Relaxed point defects in RbSbSe2 (C2/c)

Each is one defect in a periodic cell, named by the atoms that it adds and removes. Nearby atoms may have rearranged, and its site needn't be the most stable one. Unless it was free, the lattice is the bulk crystal's, which may come from another functional.

One Sb vacancy (Rb16Sb15Se32, net moment 1 μB), relaxed in r2SCAN+rVV10:
63
Lattice="-9.2783 -9.8461 -0.0697 0 19.6923 0 16.664 9.8461 -12.2759" pbc="T T T"
Se 13.12 14.064 -11.138
Rb 6.656 16.421 -11.022
Se 13.107 24.017 -11.048
Sb 11.137 5.987 -10.864
Rb 6.348 6.53 -10.9
Se 8.494 9.163 -10.866
Sb 6.537 10.83 -10.774
Sb 11.043 15.539 -10.842
Se 9.058 4.453 -10.717
Rb 11.184 11.278 -10.656
Se 9.041 13.938 -10.695
Rb 10.89 21.298 -10.598
Se 13.697 19.217 -10.46
Se 13.523 8.826 -10.272
Se 6.743 20.109 -10.091
Rb 4.861 3.104 -8.056
Se 2.076 5.365 -8.084
Se 1.924 15.652 -8.075
Sb 9.193 23.866 -7.9
Se 6.651 10.768 -7.839
Rb 4.567 13.439 -7.833
Sb 9.187 13.821 -7.758
Sb 4.674 9.135 -7.693
Se 7.275 15.533 -7.665
Sb 4.263 18.458 -7.739
Se 6.527 19.814 -7.706
Se 7.111 5.639 -7.612
Rb 9.471 18.072 -7.603
Rb 9.065 8.411 -7.509
Se 2.599 10.639 -7.401
Se 2.519 0.653 -7.325
Se 0.13 4.267 -4.992
Se 0.15 14.059 -5.041
Sb -1.907 5.849 -4.808
Rb 2.921 6.306 -4.814
Se 4.877 9.124 -4.77
Sb -1.95 -4.18 -4.747
Rb 2.777 16.253 -4.712
Se 4.889 18.941 -4.667
Sb 2.962 0.879 -4.558
Rb -1.73 11.236 -4.611
Se 5.374 14.096 -4.558
Se 5.385 3.994 -4.506
Sb 2.836 10.655 -4.505
Rb -1.86 1.533 -4.443
Se 0.835 -0.667 -4.264
Se 0.856 9.014 -4.315
Se -1.748 5.751 -1.931
Se -1.7 15.399 -1.9
Se -6.26 0.676 -1.688
Sb -3.734 4.122 -1.705
Rb 0.97 13.252 -1.706
Rb 0.882 3.574 -1.614
Se -6.342 10.72 -1.619
Sb -3.788 13.907 -1.609
Sb 0.872 19.037 -1.584
Se -5.723 -4.102 -1.512
Rb -3.594 -1.445 -1.494
Se -5.776 5.666 -1.477
Rb -3.801 8.455 -1.436
Sb 1.008 8.935 -1.413
Se -1.03 10.513 -1.274
Se -1.063 0.84 -1.042
